Relaxed structures: Pt3Mg on amorphous HfSiO4

The learned potential PET-MAD made the oxide and the electrode by melting and quenching. DFT then relaxed the atoms toward forces of 0.1 eV/Å.

A periodic stack of oxide and electrode (Hf19Mg18O76Pt53Si19), relaxed in r2SCAN:
185
Lattice="10.5 0 0 0 10.5 0 0 0 27.1279" pbc="T T T"
O 1.13 1.147 0.296
O 6.649 2.166 0.296
O 7.28 7.535 0.388
O 2.258 9.289 0.365
Si 10.16 1.863 0.476
O 10.187 6.923 0.709
Hf 9.346 8.71 0.693
O 5.222 9.379 0.801
O 4.319 6.731 1.107
O 6.137 4.883 1.206
Si 6.51 8.573 1.37
O 7.585 9.822 1.43
Hf 5.908 0.932 1.575
O 3.737 0.988 1.796
O 3.445 4.282 1.847
O 8.869 4.866 1.827
Si 4.68 5.349 1.854
O 9.609 2.081 1.96
Hf 1.939 10.318 2.041
Si 9.785 6.156 2.078
O 10.375 9.838 2.081
Hf 7.45 3.522 2.236
O 5.415 2.676 2.628
O 8.856 7.462 2.624
O 7.364 1.448 2.919
Hf 3.537 2.631 2.947
O 6.339 8.05 2.883
O 0.536 6.005 3.055
O 2.675 8.875 3.096
Hf 9.051 0.479 3.385
O 4.973 5.652 3.416
O 1.847 1.197 3.653
Si 7.739 7.949 3.74
O 7.232 4.249 4.023
O 8.211 9.377 4.219
Si 2.835 8.546 4.691
O 7.612 6.801 4.836
Hf 1.08 5.835 4.942
Si 4.345 6.002 4.854
O 3.689 2.146 4.989
O 10.279 4.234 4.958
O 2.966 5.17 5.002
O 4.129 7.592 4.999
O 9.663 1.067 5.091
Si 2.501 1.003 5.184
Si 7.123 5.31 5.214
O 1.521 7.777 5.201
O 3.113 10.011 5.334
O 5.582 5.47 5.846
Si 9.643 4.511 6.408
O 8.034 4.831 6.447
O 1.617 1.228 6.509
Mg 4.687 2.584 6.686
O 0.001 5.87 6.753
Hf 10.072 1.287 7.027
O 9.832 3.236 7.379
Pt 5.433 0.425 8.019
Mg 5.78 5.32 8.118
Mg 2.616 0.75 8.382
Pt 6.856 8.646 8.424
Pt 8.091 0.593 8.545
Mg 0.22 6.752 8.509
Pt 6.384 2.796 8.664
Pt 3.64 3.815 8.705
Pt 4.143 8.815 8.835
Mg 9.147 3.132 9.322
Pt 2.938 6.473 9.266
Pt 9.385 8.875 9.307
Pt 0.082 0.712 9.629
Pt 8.143 6.593 9.556
Pt 1.553 8.939 9.636
Pt 1.249 4.519 9.75
Pt 5.539 6.938 10.067
Mg 6.268 10.029 10.413
Pt 2.046 2.254 10.473
Mg 4.797 2.379 10.577
Pt 6.832 4.562 10.749
Pt 3.624 10.499 10.861
Pt 7.478 1.904 11.085
Pt 9.481 4.944 11.057
Pt 1.079 6.689 11.217
Pt 3.611 4.633 11.33
Mg 3.385 7.951 11.528
Pt 10.016 2.305 12.048
Mg 7.902 7.416 12.05
Pt 10.286 8.838 11.992
Mg 1.46 0.328 12.244
Pt 8.01 10.183 12.466
Pt 5.653 8.723 12.59
Pt 5.501 0.808 12.689
Pt 1.298 4.165 12.705
Pt 5.324 6.14 12.705
Pt 3.255 2.187 12.897
Pt 5.672 3.511 12.971
Pt 7.798 5.084 13.302
Pt 10.223 6.336 13.449
Pt 2.645 6.356 13.486
Pt 10.066 0.353 13.94
Mg 7.84 2.178 13.86
Mg 1.3 8.491 14.338
Pt 3.238 10.455 14.433
Pt 9.819 3.883 14.495
Pt 9.013 8.484 14.462
Mg 3.453 4.149 14.578
Mg 6.682 9.918 14.715
Pt 4.419 7.867 14.758
Pt 1.346 2.185 14.866
Pt 5.131 1.937 15.08
Mg 5.997 5.7 15.164
Pt 0.984 5.796 15.804
Pt 8.646 6.136 15.88
Pt 9.408 1.766 16.131
Pt 7.525 3.7 16.276
Pt 0.852 10.423 16.266
Pt 6.74 7.946 16.457
Pt 3.454 6.112 16.564
Pt 2.722 8.664 16.635
Pt 5.008 9.918 16.644
Pt 0.074 8.002 16.705
Pt 8.653 9.738 16.737
Pt 6.944 1.192 16.754
Mg 3.118 1.269 16.877
Pt 2.267 3.738 16.858
Pt 4.913 3.911 16.877
Mg 10.039 4.122 17.197
Mg 6.706 5.656 17.865
O 6.391 6.426 19.609
O 7.213 9.252 20.038
Si 6.967 7.699 20.413
O 4.733 0.446 20.537
O 2.943 6.194 20.927
O 5.644 4.035 20.996
Hf 4.87 5.932 21.147
O 8.32 7.168 21.166
O 0.41 6.902 21.47
O 5.678 7.87 21.45
O 9.934 9.334 21.539
Hf 6.268 10.136 21.517
O 2.307 10.289 21.459
Si 3.591 0.739 21.603
O 7.063 1.529 21.775
O 8.249 3.677 21.81
Si 9.63 7.78 21.835
Si 6.668 3.205 21.877
O 1.244 4.431 21.934
Si 1.672 5.979 21.889
O 3.151 2.238 21.973
O 0.185 1.668 22.273
Hf 0.769 10.235 22.619
Hf 8.906 2.24 22.931
O 4.458 0.146 22.983
Hf 1.717 2.981 23.128
O 4.713 5.753 23.059
O 7.28 9.297 23.123
O 6.368 3.252 23.477
O 1.98 6.41 23.46
O 9.446 7.798 23.527
O 1.403 9.004 24.074
O 9.966 3.384 24.177
Si 7.963 8.316 24.179
O 2.318 1.048 24.299
O 10.198 0.401 24.519
Si 3.895 0.501 24.48
O 2.652 3.943 24.524
O 7.889 1.475 24.702
Hf 3.69 5.612 24.676
O 7.431 6.94 24.764
Hf 0.749 7.206 24.952
O 4.842 1.503 25.265
Si 8.826 0.342 25.373
Hf 6.272 2.844 25.4
O 10.195 5.621 25.431
O 3.576 9.735 25.449
O 8.196 9.337 25.495
Si 9.538 4.178 25.551
O 5.005 7.089 25.649
O 5.226 4.538 25.715
O 7.905 4.313 25.797
Hf 1.491 10.225 25.798
O 2.439 6.887 25.945
O 0.098 8.785 26.217
Hf 6.593 5.993 26.275
O 10.096 3.219 26.74
O 9.201 0.67 26.915
Hf 3.811 8.095 26.902

A periodic stack of oxide and electrode (Hf19Mg18O76Pt53Si19), relaxed in r2SCAN:
185
Lattice="10.5 0 0 0 10.5 0 0 0 26.3913" pbc="T T T"
Hf 9.967 4.664 0.005
O 3.714 5.254 0.345
O 1.76 7.546 0.26
O 2.459 10.374 0.278
O 8.82 0.972 0.358
O 5.16 0.659 0.517
O 1.353 4.143 0.48
O 3.571 2.543 0.842
O 7.476 8.826 0.944
Si 2.863 4.047 0.986
Hf 5.63 9.294 1.106
Hf 1.129 9.319 1.185
Hf 8.61 7.311 1.382
Si 9.468 1.472 1.743
O 9.652 3.074 1.732
O 9.605 5.526 1.865
O 6.992 6.239 1.915
O 0.359 0.659 2.038
O 6.136 3.633 2.066
Hf 5.071 2.041 2.308
O 4.436 8.411 2.45
O 3.033 4.04 2.612
O 9.99 8.341 2.615
O 6.189 0.285 2.72
Si 6.521 5.019 2.86
O 8.581 1.175 3.065
O 2.279 9.798 3.074
Hf 9.789 4.338 3.473
Si 3.512 8.845 3.653
Si 7.43 0.243 3.769
O 1.022 5.304 3.769
O 5.24 5.498 3.766
Si 2.096 4.128 3.921
O 7.754 4.611 3.866
O 1.073 2.798 3.997
O 7.938 9.207 3.976
Hf 1.148 0.721 4.072
O 4.734 2.068 4.218
Si 9.498 8.716 4.171
O 2.764 7.671 4.502
O 4.355 9.716 4.738
O 10.281 10.03 4.708
O 3.138 4.322 5.132
O 7.107 0.963 5.165
Si 4.605 5.044 5.191
O 9.637 7.502 5.204
O 9.631 4.639 5.521
O 2.235 0.441 5.654
O 5.696 4.041 5.829
Mg 7.693 4.499 5.976
Hf 5.759 2.002 6.098
O 4.343 6.369 6.109
Si 3.03 7.316 6.076
Si 3.561 10.162 6.088
Hf 10.243 6.184 6.624
O 1.725 6.715 6.817
O 3.316 8.739 6.874
O 4.475 0.656 6.978
Pt 7.375 2.886 8.185
Mg 9.816 9.572 8.299
Pt 7.542 5.64 8.356
Mg 6.969 8.154 8.513
Pt 9.702 1.631 8.619
Pt 9.78 4.32 8.684
Mg 4.363 0.229 8.927
Pt 7.292 0.358 8.892
Pt 9.627 7.083 9.032
Mg 1.954 7.258 8.962
Pt 5.402 4.373 9.097
Pt 1.48 0.338 9.307
Pt 2.988 4.839 9.645
Pt 1.208 2.93 9.76
Pt 4.717 6.859 9.944
Pt 8.44 9.238 10.637
Pt 5.813 9.282 10.575
Mg 5.861 2.076 10.722
Pt 0.546 5.521 10.725
Pt 0.563 8.785 10.735
Pt 7.678 4.18 10.772
Pt 3.162 9.202 10.764
Pt 3.209 1.543 11.014
Pt 8.463 1.499 11.027
Pt 7.246 6.831 10.983
Mg 0.566 0.898 11.638
Mg 4.958 4.897 11.654
Pt 2.69 6.679 11.758
Pt 10.078 3.348 12.05
Pt 2.239 3.773 12.16
Pt 9.453 7.506 12.371
Pt 4.651 0.042 12.692
Pt 4.812 7.896 12.761
Mg 7.375 10.203 12.82
Pt 7.198 2.834 13
Pt 4.467 2.637 13.148
Pt 8.638 5.155 13.23
Pt 0.343 9.54 13.425
Pt 0.84 5.796 13.541
Pt 9.349 1.323 13.73
Pt 7.172 7.607 13.855
Pt 6.155 5.101 13.95
Pt 3.504 5.244 13.999
Mg 2.494 7.885 14.249
Mg 2.688 0.708 14.287
Mg 0.997 3.3 14.443
Mg 5.499 9.421 14.935
Pt 6.94 1.208 15.12
Pt 9.328 6.85 15.107
Pt 8.662 9.578 15.225
Mg 8.309 3.453 15.471
Pt 4.999 6.855 15.529
Pt 5.26 3.259 15.599
Pt 0.371 0.78 15.824
Pt 0.593 8.63 16.042
Pt 0.859 5.766 16.418
Pt 2.56 2.266 16.547
Pt 4.926 0.924 16.727
Pt 2.679 10.072 16.67
Pt 0.154 3.334 16.808
Pt 3.39 4.883 16.785
Pt 7.336 7.691 16.792
Pt 2.753 7.465 17.004
Pt 8.781 5.334 17.19
Pt 4.936 8.873 17.382
Mg 7.278 10.253 17.382
Pt 6.193 5.071 17.511
Mg 4.576 3.008 18.212
Mg 10.153 7.482 18.241
Mg 4.527 6.601 18.717
O 0.604 1.191 19.456
O 0.541 8.869 19.466
O 0.19 3.853 20.033
O 8.22 4.771 20.125
O 10.274 6.522 20.106
O 5.102 2.905 20.169
Si 0.343 10.301 20.222
Si 0.897 2.473 20.443
O 2.505 2.723 20.421
Hf 6.286 4.606 20.374
Si 9.719 5.048 20.564
O 4.789 6.001 20.711
O 9.308 10.139 20.773
Si 3.907 2.36 21.15
Hf 0.872 7.853 21.277
O 2.91 8.16 21.32
O 3.924 0.775 21.463
O 1.318 9.976 21.535
O 0.304 1.89 21.847
O 1.702 6.092 22.088
O 9.813 5.084 22.215
O 6.649 4.512 22.346
Hf 3.743 6.641 22.27
O 7.048 0.413 22.506
O 4.027 3.262 22.482
O 7.513 8.096 22.517
Hf 8.671 9.73 22.543
Hf 3.24 9.857 22.61
Si 0.723 5.123 23.015
O 4.855 8.286 22.977
O 10.27 8.251 22.976
O 1.448 3.73 23.057
Hf 0.902 1.929 23.717
Si 6.368 8.078 23.651
O 2.202 0.394 23.968
Si 6.415 0.439 23.98
O 9.552 0.478 24.011
Si 3.808 3.754 24.008
O 3.618 5.409 23.955
O 4.797 0.517 24.075
O 2.404 7.864 24.077
Hf 6.74 4.716 24.279
O 6.289 6.656 24.417
O 0.514 5.659 24.533
O 6.772 9.411 24.561
O 7.294 1.559 24.806
O 2.767 2.75 24.776
O 5.214 3.572 24.795
Hf 0.418 7.767 24.91
O 10.049 2.6 25.133
Si 8.882 1.417 25.197
O 8.231 4.353 25.451
Hf 3.594 1.085 25.704
Hf 3.399 6.921 25.681
O 9.461 6.752 26.062
O 4.679 8.274 26.079
O 10.384 9.255 26.09

A periodic stack of oxide and electrode (Hf19Mg18O76Pt53Si19), relaxed in r2SCAN:
185
Lattice="10.5 0 0 0 10.5 0 0 0 26.1552" pbc="T T T"
Hf 1.146 2.405 0.242
O 3.271 5.582 0.424
O 9.722 2.205 0.534
Hf 10.314 6.608 0.679
Si 2.126 9.346 0.715
O 1.221 8.026 0.882
O 8.122 10.001 0.861
O 5.35 7.377 1.121
O 1.268 0.157 1.339
Si 5.115 8.977 1.269
O 8.812 7.393 1.51
O 3.533 9.21 1.539
O 2.215 2.773 1.946
O 7.49 3.138 1.997
O 0.343 5.224 2.023
Hf 4.277 6.012 1.964
O 4.691 3.886 2.308
O 6.041 9.399 2.526
Hf 8.196 8.96 2.59
O 4.435 1.407 2.848
Si 3.519 2.715 2.825
Si 0.59 0.112 2.895
Si 6.275 3.795 2.856
O 10.039 9.426 3.046
O 6.395 5.435 3.108
O 10.359 1.495 3.274
O 3.12 6.67 3.394
Si 10.49 5.249 3.579
O 7.656 0.404 3.776
Hf 8.551 2.142 3.778
O 8.88 5.095 3.787
O 1.864 10.282 3.836
Hf 5.592 0.352 4.043
O 7.721 7.577 4.107
O 6.405 3.022 4.249
Si 7.569 6.006 4.195
O 0.567 6.62 4.241
O 3.182 3.163 4.37
O 0.652 4.02 4.43
O 4.285 9.43 4.5
Si 2.13 6.747 4.676
Si 2.788 9.638 4.977
Si 2.045 3.92 5.275
O 2.236 8.15 5.515
O 8.464 2.599 5.624
O 2.481 5.46 5.609
O 7.21 5.518 5.72
O 5.271 1.084 5.829
O 2.613 0.002 6.34
Hf 6.869 3.546 6.448
O 1.954 3.062 6.637
Hf 3.748 1.732 6.869
O 4.91 3.425 7.023
Mg 7.858 6.925 7.218
Mg 1.893 9.009 7.563
Mg 0.633 3.563 8.17
Pt 7.811 9.572 8.455
Pt 8.348 3.521 8.598
Pt 9.949 8.312 8.65
Pt 6.943 1.405 8.928
Mg 4.547 3.725 8.978
Pt 5.885 7.971 8.981
Pt 6.632 5.513 9.06
Pt 4.151 0.92 9.237
Pt 9.483 5.817 9.175
Pt 9.686 1.334 9.363
Pt 1.444 6.966 9.577
Pt 4.106 6.205 9.743
Pt 3.496 8.845 9.684
Pt 1.824 1.918 9.844
Pt 1.129 9.94 9.944
Pt 2.141 4.531 10.371
Mg 7.858 7.392 10.641
Pt 5.975 10.039 10.605
Pt 10.076 3.655 10.854
Pt 5.556 2.216 11.017
Pt 9.123 9.677 10.953
Pt 7.435 4.218 11.197
Mg 8.076 1.528 11.561
Pt 10.216 6.248 11.807
Pt 5.009 7.847 11.801
Mg 4.906 4.974 11.89
Mg 3.38 10.337 11.932
Pt 2.495 6.801 12.031
Pt 3.182 2.798 12.105
Mg 0.633 1.574 12.17
Pt 0.756 8.749 12.392
Pt 7.191 9.052 12.808
Pt 1.038 4.279 13.004
Pt 7.287 6.269 12.977
Pt 9.415 0.013 13.435
Pt 6.481 2.951 13.364
Mg 8.898 4.166 13.505
Mg 9.42 7.66 13.916
Pt 4.348 1.324 14.05
Pt 1.724 0.172 14.132
Pt 4.465 6.534 14.063
Pt 4.681 9.201 14.116
Pt 4.185 3.941 14.257
Mg 6.977 0.574 14.522
Pt 2.067 8.104 14.682
Mg 2.026 2.678 14.887
Pt 2.14 5.496 15.041
Mg 6.657 7.695 15.125
Pt 10.085 1.651 15.349
Pt 6.589 4.816 15.308
Pt 10.371 4.256 15.667
Pt 10.424 9.481 15.884
Pt 0.132 6.853 16.151
Pt 3.934 10.489 16.377
Pt 8.143 2.984 16.475
Pt 4.08 7.842 16.553
Pt 4.198 5.199 16.673
Pt 8.281 0.253 16.792
Pt 6.018 1.551 16.8
Pt 1.57 0.938 16.874
Pt 3.657 2.581 17.007
Pt 8.416 8.126 16.996
Pt 8.58 5.436 17.317
Pt 6.253 6.638 17.461
Mg 1.742 4.366 17.606
Mg 1.86 8.826 17.554
Mg 6.048 9.463 17.671
Mg 5.969 3.909 18.197
O 1.403 5.272 19.299
O 0.876 8.271 19.32
O 6.198 9.768 19.735
Hf 8.079 5.574 19.93
Si 0.834 6.689 19.869
O 8.951 9.496 19.859
O 3.499 0.267 19.958
O 6.274 4.563 20.087
O 0.844 0.201 20.207
O 2.121 2.603 20.341
O 9.827 6.456 20.279
Si 10.497 9.33 20.368
Si 7.529 9.014 20.469
Si 4.701 9.832 20.548
Si 2.199 1.018 20.613
O 4.279 8.295 20.619
O 7.333 7.415 20.666
O 8.725 4.013 21.201
O 1.824 6.74 21.192
Hf 1.731 4.362 21.309
O 3.619 4.987 21.372
O 10.445 8.699 21.846
Hf 5.417 4.329 21.898
O 4.979 0.001 21.994
O 8.408 1.338 21.973
O 7.36 9.461 22.04
Hf 3.817 7.104 22.143
O 0.177 2.57 22.196
Si 9.025 2.786 22.201
O 2.277 0.891 22.308
O 6.157 2.586 22.265
O 5.639 6.203 22.523
O 0.433 5.342 22.653
O 2.494 8.696 22.754
Hf 6.7 0.856 22.891
Hf 0.925 7.404 23.036
O 2.295 3.406 23.099
Hf 6.922 7.731 23.09
Si 1.413 2.042 23.154
O 8.209 6.268 23.22
O 4.93 8.378 23.519
O 2.673 6.354 23.706
Hf 3.689 9.95 23.75
O 8.707 3.258 23.801
O 4.67 4.022 23.994
Hf 9.508 5.16 24.082
O 4.805 1.209 24.191
O 1.083 1.475 24.588
O 7.514 8.706 24.692
O 7.481 0.835 24.813
Hf 2.818 4.715 24.849
O 10.461 6.9 24.773
Si 4.769 2.659 24.956
O 2.588 9.692 25.365
O 0.954 4.207 25.451
O 3.312 2.795 25.684
Si 7.249 9.955 25.689
O 6.072 2.901 25.864
Hf 8.093 2.987 25.977
O 8.786 4.875 25.958
O 5.635 9.795 26.109

A periodic stack of oxide and electrode (Hf19Mg18O76Pt53Si19), relaxed in r2SCAN:
185
Lattice="10.5 0 0 0 10.5 0 0 0 26.0118" pbc="T T T"
O 3.664 3.492 0
Hf 3.676 5.406 0.045
Si 0.019 1.753 0.279
O 9.594 6.696 0.264
O 10.381 0.12 0.508
O 6.455 2.744 0.502
O 3.295 10.324 0.456
Hf 4.77 1.725 0.557
O 1.588 4.992 0.766
Si 7.97 3.005 0.95
O 8.316 4.538 1.144
Hf 0.762 6.752 1.122
O 6.934 7.669 1.193
O 5.943 0.429 1.749
O 0.591 2.346 1.699
O 9.415 8.674 1.688
O 1.457 8.849 1.734
Si 3.023 9.527 1.874
Si 0.039 9.773 1.935
Hf 2.368 3.505 1.976
O 4.16 8.423 2.024
O 3.606 2.071 2.102
O 3.71 5.261 2.133
Hf 8.357 6.288 2.101
O 8.211 2.021 2.341
O 10.291 6.184 2.835
Si 6.819 1.203 2.873
O 10.434 0.183 3.217
Hf 5.787 8.468 3.241
O 2.808 10.383 3.22
O 7.489 5.158 3.48
Hf 10.277 2.196 3.745
O 6.035 2.287 3.701
O 1.259 3.75 3.656
O 7.78 7.734 3.662
Si 3.921 5.664 3.757
O 7.338 10.459 3.814
O 5.073 6.787 3.899
O 2.406 6.191 4.17
O 4.252 4.276 4.485
O 4.871 9.601 4.549
O 9.422 3.856 4.665
Hf 0.658 5.413 4.668
Si 3.506 10.457 4.712
Si 8.071 4.79 4.915
O 10.159 8.407 4.971
O 1.015 1.576 5.112
Si 8.643 7.848 5.055
O 3.728 1.475 5.248
O 8.897 6.208 5.433
Si 7.629 0.081 5.451
Hf 5.404 2.9 5.501
O 9.098 0.834 5.557
O 2.457 9.757 5.771
Hf 0.412 10.121 5.809
O 7.005 4.093 5.873
O 7.75 8.988 5.864
O 6.527 1.051 6.128
O 1.215 4.475 6.325
Hf 2.276 2.703 6.381
O 4.087 3.345 7.017
Mg 9.123 1.658 7.791
Mg 2.857 9.482 7.83
Mg 0.499 4.705 8.207
Pt 6.607 0.77 8.286
Pt 0.064 9.69 8.272
Pt 1.186 1.733 8.406
Pt 9.256 7.385 8.492
Pt 6.613 7.01 8.558
Pt 8.247 4.943 8.796
Pt 3.963 6.84 8.796
Pt 1.375 7.438 8.821
Mg 4.15 3.943 8.868
Pt 3.996 0.977 9.324
Pt 5.119 9.067 9.392
Mg 7.777 9.064 9.73
Mg 7.324 2.741 9.856
Pt 9.925 3.213 10.183
Pt 2.223 5.407 10.161
Pt 9.436 0.584 10.33
Pt 1.662 0.029 10.383
Pt 2.399 2.771 10.549
Pt 10.037 5.86 10.572
Mg 5.945 5.708 10.655
Pt 6.37 0.516 10.864
Mg 3.03 8.095 10.943
Pt 10.223 8.552 10.971
Pt 5.083 2.908 11.185
Pt 3.907 0.21 11.88
Pt 8.013 4.486 11.992
Pt 8.046 7.141 11.961
Pt 0.85 4.18 12.304
Pt 3.667 4.866 12.269
Pt 0.535 1.437 12.444
Pt 8.201 1.905 12.422
Pt 1.222 6.8 12.479
Pt 8.082 9.736 12.455
Mg 5.617 8.697 12.662
Pt 1.667 9.405 12.842
Mg 2.952 2.476 13.267
Pt 5.971 5.947 13.254
Pt 6.053 0.795 13.629
Pt 3.588 7.217 13.804
Pt 9.98 8.421 13.85
Mg 9.333 5.676 14.066
Mg 6.685 3.442 14.187
Pt 3.763 9.993 14.406
Pt 9.229 0.595 14.519
Pt 7.432 7.795 14.463
Pt 0.245 2.973 14.557
Pt 1.584 5.359 14.666
Pt 4.262 4.6 14.81
Mg 1.306 0.515 14.921
Pt 4.445 1.964 15.44
Pt 5.073 8.199 15.882
Pt 7.135 1.536 16.131
Pt 0.449 7.315 16.104
Pt 2.424 3.537 16.42
Pt 6.026 5.738 16.4
Pt 7.697 9.444 16.413
Pt 2.482 8.942 16.486
Pt 7.877 3.948 16.63
Mg 3.204 6.302 16.64
Pt 8.536 6.528 16.607
Pt 10.431 4.635 16.681
Pt 10.341 9.804 16.665
Pt 9.744 1.994 16.794
Mg 5.069 10.481 17.032
Pt 2.495 1.001 17.134
Mg 4.971 3.55 17.562
Mg 6.578 7.709 17.987
Mg 1.067 2.847 18.547
O 0.033 7.88 19.017
O 8.268 9.356 19.538
O 6.658 0.978 19.555
O 4.903 2.955 19.56
Si 9.793 9.046 19.885
Si 6.206 2.343 20.331
O 1.752 3.077 20.377
O 0.512 5.543 20.441
Si 0.62 7.116 20.354
O 5.854 9.066 20.359
Si 7.107 10.15 20.353
O 0.219 10.224 20.432
O 7.417 3.353 20.652
O 1.925 7.884 20.865
O 3.123 0.48 21.039
Hf 3.491 2.408 21.119
O 9.838 7.896 21.259
O 3.359 4.726 21.633
Hf 1.753 9.78 21.627
O 4.639 7.083 21.706
O 7.58 0.001 21.84
O 5.505 1.957 21.791
Si 5.698 8.304 21.816
Hf 1.26 4.402 21.892
O 7.144 7.675 22.095
Si 4.402 5.651 22.435
Hf 7.477 3.966 22.528
O 0.106 3.034 22.818
O 5.768 4.913 22.795
O 8.873 5.306 22.81
O 5.229 9.42 22.927
O 2.561 2.699 22.958
Hf 8.817 7.231 22.979
O 1.154 0.443 23.144
O 1.148 6.146 23.146
O 2.536 8.572 23.445
Hf 6.67 0.702 23.494
Si 1.168 2.008 23.506
O 7.505 2.44 23.682
O 3.626 6.066 23.876
Si 2.221 7.029 23.926
O 9.865 8.446 24.18
O 4.891 0.854 24.65
Hf 3.963 9.575 24.606
O 7.493 7.382 24.743
O 7.613 10.21 24.92
O 1.083 2.083 25.141
O 5.035 8.221 25.391
O 2.214 7.121 25.565
Hf 8.738 8.801 25.692
Si 6.241 7.216 25.777
O 5.608 5.761 25.926
O 9.082 2.358 25.96

A periodic stack of oxide and electrode (Hf19Mg18O76Pt53Si19), relaxed in r2SCAN:
185
Lattice="10.5 0 0 0 10.5 0 0 0 27.3703" pbc="T T T"
O 10.203 7.672 0.138
Hf 8.363 6.006 0.389
O 1.415 9.952 0.439
O 4.318 8.356 0.516
O 9.888 2.692 0.581
O 6.974 4.648 0.622
Si 5.719 3.698 0.956
O 4.275 4.568 1.036
Hf 0.978 6.71 1.633
O 9.385 10.431 1.563
O 3.077 6.545 1.788
O 7.551 7.264 1.842
Si 4.605 8.988 2.048
O 5.955 9.899 1.994
O 9.773 5.7 2.061
Hf 7.782 9.252 2.057
Si 1.724 10.03 2.05
Hf 9.853 1.789 2.306
O 1.679 4.546 2.276
Si 3.244 4.997 2.306
O 5.851 2.987 2.376
O 3.28 9.844 2.384
O 0.896 8.699 2.57
O 1.168 0.878 2.749
O 8.036 1.824 3.09
O 4.921 7.838 3.112
Si 6.966 2.955 3.586
O 7.66 4.443 3.638
O 3.939 4.699 3.712
O 1.222 6.625 3.678
Hf 7.848 6.441 3.828
O 8.706 8.537 3.754
O 10.46 2.843 3.927
Hf 0.282 4.833 3.942
Hf 0.132 8.11 4.5
O 9.562 6.24 4.837
O 6.267 2.552 4.981
Hf 4.783 7.712 5.111
O 4.194 9.644 5.127
Hf 1.368 1.802 5.188
O 1.787 4.278 5.157
Si 3.289 4.929 5.246
O 6.572 6.878 5.157
O 0.741 10.273 5.309
O 3.298 6.516 5.439
O 3.315 1.854 5.554
O 0.927 8.017 6.273
Hf 4.946 2.464 6.43
O 4.241 4.293 6.354
Si 4.129 9.84 6.724
O 0.608 2.206 6.817
Si 0.969 9.553 6.837
O 4.721 8.371 7.148
O 5.067 0.537 7.301
O 2.566 10.031 7.27
Mg 10.42 2.846 8.469
Pt 10.076 9.814 8.584
Mg 4.899 7.375 8.789
Pt 7.199 3.104 8.949
Mg 6.182 0.633 8.986
Mg 2.098 0.336 9.098
Pt 7.509 7.287 9.486
Pt 4.732 3.041 9.704
Pt 10.116 7.316 9.757
Pt 8.736 1.291 9.873
Pt 0.937 5.097 9.892
Pt 8.807 4.963 9.972
Pt 6.079 5.241 10.011
Pt 2.267 2.779 10.113
Pt 3.493 5.598 10.18
Pt 3.362 8.53 10.584
Pt 5.974 9.104 10.602
Pt 4.175 0.556 10.749
Pt 8.573 9.355 10.713
Pt 0.803 9.45 10.892
Pt 10.274 2.975 11.219
Mg 7.464 2.983 11.741
Pt 1.524 6.971 11.73
Mg 7.568 6.703 11.952
Pt 1.646 1.267 12.213
Pt 4.03 2.532 12.429
Pt 1.899 4.397 12.355
Mg 4.814 5.116 12.514
Pt 9.533 0.562 12.554
Pt 9.786 5.391 12.578
Pt 6.078 0.795 12.764
Mg 4.629 8.959 12.864
Pt 9.946 8.224 13.022
Pt 7.456 9.125 13.222
Pt 2.081 9.21 13.163
Pt 7.347 4.679 13.816
Mg 0.173 2.951 13.928
Pt 3.015 6.581 13.897
Pt 6.002 7.069 14.074
Pt 8.091 2.077 14.286
Pt 3.596 0.824 14.517
Pt 3.136 3.825 14.583
Pt 0.955 0.55 14.708
Mg 5.564 2.603 14.651
Pt 0.767 5.427 14.823
Mg 8.731 6.827 14.805
Pt 9.083 10.04 15.132
Mg 0.87 8.21 15.37
Pt 3.595 8.769 15.378
Mg 6.067 9.999 15.358
Pt 5.28 5.044 15.563
Pt 9.068 4.032 15.841
Pt 3.161 6.332 16.491
Pt 10.24 1.563 16.823
Pt 5.579 7.674 16.782
Pt 2.181 0.08 16.995
Pt 7.605 0.815 16.994
Pt 4.807 1.328 17.016
Pt 6.698 3.247 17.007
Pt 7.506 5.887 16.958
Pt 8.065 8.466 16.95
Pt 0.829 3.938 17.186
Pt 10.147 6.482 17.17
Pt 3.517 3.616 17.264
Pt 1.794 8.097 17.89
Mg 4.279 9.429 18.049
Mg 10.162 9.677 17.995
Mg 5.18 5.459 18.239
Mg 8.887 4.176 18.456
Mg 1.9 2.017 18.697
Pt 2.257 5.553 18.78
O 9.901 9.553 20.046
O 5.441 5.706 20.163
O 8.4 4.615 20.368
O 7.925 7.472 20.361
O 1.592 1.354 20.806
Hf 3.584 5.243 20.943
Si 9.209 8.287 20.871
O 3.369 3.295 21.112
Hf 7.01 5.956 21.342
Hf 10.316 0.571 21.389
O 10.345 7.284 21.417
O 9.402 2.307 21.459
Si 9.156 3.893 21.611
Si 2.824 1.939 21.759
O 4.023 0.862 21.882
O 2.193 6.223 21.924
O 0.001 4.682 22.006
O 8.74 9.277 22.149
Si 0.641 6.178 22.298
O 7.932 4.217 22.712
O 5.192 5.697 22.659
O 6.192 9.36 22.75
O 6.857 1.847 23.042
O 7.532 7.059 22.955
O 0.398 0.103 23.144
Hf 5.421 0.565 23.196
Si 7.587 8.638 23.155
O 2.286 2.196 23.274
Si 7.259 3.199 23.842
O 3.332 4.475 23.868
O 0.468 6.454 23.878
Si 4.834 5.085 24.123
O 5.912 3.881 24.391
Si 2.453 3.268 24.477
O 7.965 9.048 24.68
Si 0.838 10.349 24.669
O 2.429 10.309 24.836
O 8.335 2.919 24.992
O 0.985 3.658 24.961
O 4.933 0.937 25.076
O 0.244 8.917 25.286
O 4.714 5.883 25.527
O 10.498 0.831 25.728
Hf 0.681 6.906 25.746
O 5.585 8.922 25.686
O 3.231 2.775 25.809
O 2.64 7.797 25.923
Si 7.126 8.575 26.008
Hf 9.937 3.257 26.068
Hf 3.753 9.57 26.171
Si 4.406 1.824 26.36
O 9.702 5.246 26.38
O 7.408 7.038 26.374
O 5.553 2.677 27.09
O 1.748 5.864 27.148
Hf 3.679 6.522 27.094
Hf 10.041 9.785 27.087
O 7.91 9.398 27.222
O 3.856 0.668 27.325
